Relaxed structures: ZnS0.6875Se0.0625Te0.25/Zn0.5Mg0.5S0.5Se0.5 on ZnS0.6875Se0.0625Te0.25(001)

Each layer is strained to the substrate's lattice, and an alloy is one quasirandom cell.

Bulk ZnS0.6875Se0.0625Te0.25, strained in its (001) plane (11 S, 1 Se, 4 Te and 16 Zn atoms), relaxed in r2SCAN+rVV10:
32
Lattice="7.8729 0 0 0 7.8729 0 0 0 11.1106" pbc="T T T"
Zn 7.869 3.946 0.656
Zn 7.858 7.863 0.677
Zn 3.923 3.937 0.967
Zn 3.952 7.871 1.011
S 1.869 3.953 2.112
S 5.99 3.954 2.104
S 1.875 7.857 2.114
S 6.005 7.85 2.108
Zn 6.068 1.952 3.335
Zn 1.796 1.97 3.382
Zn 5.99 5.918 3.425
Zn 1.874 5.904 3.452
Te 3.956 1.945 4.811
S 7.844 1.939 4.818
Se 3.955 5.942 4.805
S 7.848 5.93 4.819
Zn 7.752 3.936 6.04
Zn 7.861 7.867 6.169
Zn 4.115 4.035 6.294
Zn 3.94 7.794 6.419
Te 1.908 3.946 7.611
S 6.018 3.952 7.615
S 1.878 7.858 7.598
S 5.991 7.857 7.609
Zn 6.063 1.962 8.92
Zn 6.073 5.91 8.937
Zn 1.804 1.81 9.051
Zn 1.788 6.059 9.067
Te 3.962 1.945 10.457
S 7.839 1.946 10.464
Te 3.958 5.926 10.454
S 7.836 5.926 10.469

Bulk Zn0.5Mg0.5S0.5Se0.5, strained in its (001) plane (8 Mg, 8 S, 8 Se and 8 Zn atoms), relaxed in r2SCAN+rVV10:
32
Lattice="7.8729 0 0 0 7.8729 0 0 0 11.4926" pbc="T T T"
Mg 3.849 3.961 0.69
Mg 0.086 4.023 0.759
Zn 0.033 7.781 0.825
Mg 3.908 7.847 0.751
S 5.949 7.795 2.116
Se 5.882 4.015 2.193
S 1.924 7.852 2.199
S 1.988 3.951 2.263
Zn 1.946 1.945 3.508
Mg 5.935 1.88 3.558
Zn 1.999 5.924 3.55
Zn 5.86 6.003 3.605
S 3.911 5.998 4.905
Se 3.864 1.89 4.995
Se 0.015 5.923 4.992
Se 0.081 1.951 5.076
Mg 3.915 4.039 6.337
Zn 3.837 7.781 6.412
Zn 0.033 3.965 6.451
Zn 0.089 7.838 6.499
Se 5.876 7.847 7.783
Se 1.949 4.016 7.942
Se 5.932 3.955 7.863
S 1.989 7.784 7.862
Mg 2.005 1.876 9.311
Mg 5.85 1.939 9.374
Mg 5.932 5.932 9.43
Zn 1.961 5.992 9.38
S 3.865 5.93 10.746
S 3.906 1.946 10.82
S 0.091 5.987 10.808
Se 0.014 1.888 10.88

A superlattice of the two layers (12 Mg, 29 S, 14 Se, 5 Te and 36 Zn atoms), relaxed in r2SCAN:
96
Lattice="7.8729 0 0 0 7.8729 0 0 0 33.9085" pbc="T T T"
Zn 0.015 3.981 0.747
Zn 3.928 4.007 0.737
Zn 0.048 7.836 0.74
Zn 3.905 7.813 0.745
S 5.921 3.973 2.03
S 5.928 7.839 1.977
S 1.957 3.982 2.067
S 1.958 7.834 2.08
Zn 6.017 1.938 3.239
Zn 1.854 1.976 3.317
Zn 1.925 5.902 3.44
Zn 5.957 5.942 3.354
S 7.841 1.936 4.699
S 7.843 5.936 4.737
Te 3.969 1.947 4.796
Se 3.976 5.948 4.809
Zn 7.758 3.928 5.961
Zn 7.864 0.003 6.105
Zn 4.124 4.033 6.282
Zn 3.944 7.805 6.411
Te 1.898 3.946 7.574
S 6.039 3.949 7.576
S 1.872 7.859 7.57
S 6.005 7.861 7.577
Zn 6.065 1.965 8.892
Zn 6.074 5.907 8.907
Zn 1.807 1.812 9.033
Zn 1.791 6.055 9.049
Te 3.969 1.948 10.446
S 7.834 1.942 10.442
Te 3.966 5.92 10.448
S 7.829 5.927 10.45
Zn 7.866 3.942 11.743
Zn 7.823 7.864 11.777
Zn 3.972 0 12.122
Zn 3.931 3.932 12.094
S 1.849 3.942 13.21
S 6.012 3.946 13.232
S 1.862 7.858 13.179
S 6.009 7.859 13.268
Zn 1.77 1.94 14.474
Zn 6.092 1.97 14.526
Zn 1.85 5.923 14.518
Zn 6.017 5.898 14.576
Te 3.915 1.967 15.907
Se 3.911 5.909 15.858
S 0.013 1.898 16.023
S 0.021 5.949 15.987
Mg 0.061 3.944 17.383
Zn 0.009 7.835 17.397
Mg 3.852 4.063 17.571
Mg 3.914 7.749 17.589
S 5.998 7.793 18.841
S 1.855 7.853 18.897
S 1.907 3.964 18.994
Se 5.94 4.007 18.953
Zn 1.919 1.945 20.229
Mg 5.936 1.863 20.291
Zn 1.943 5.94 20.289
Zn 5.901 6.004 20.351
S 3.902 5.999 21.611
Se 3.851 1.896 21.71
Se 0.068 1.952 21.824
Se 0.01 5.93 21.779
Mg 3.91 4.044 23.07
Zn 3.832 7.784 23.134
Zn 0.02 3.954 23.216
Zn 0.075 7.861 23.268
Se 5.858 7.853 24.541
Se 5.915 3.958 24.62
S 1.991 7.791 24.606
Se 1.952 4.007 24.689
Mg 2.009 1.869 26.067
Mg 5.856 1.943 26.134
Zn 1.96 5.993 26.119
Mg 5.932 5.937 26.193
S 3.861 5.935 27.493
Se 0.021 1.891 27.646
S 3.908 1.936 27.567
S 0.094 5.995 27.565
Mg 3.837 3.956 28.909
Mg 0.1 4.035 29.015
Mg 3.909 7.846 29
Zn 0.038 7.783 29.1
Se 5.87 4.013 30.399
S 5.932 7.779 30.38
S 2.007 3.954 30.504
S 1.951 7.852 30.473
Mg 5.917 1.895 31.774
Zn 1.97 1.963 31.774
Zn 2.049 5.909 31.827
Zn 5.824 5.961 31.862
Se 0.013 5.91 33.183
S 3.926 5.921 33.247
Se 0.06 1.97 33.275
Se 3.89 1.961 33.28
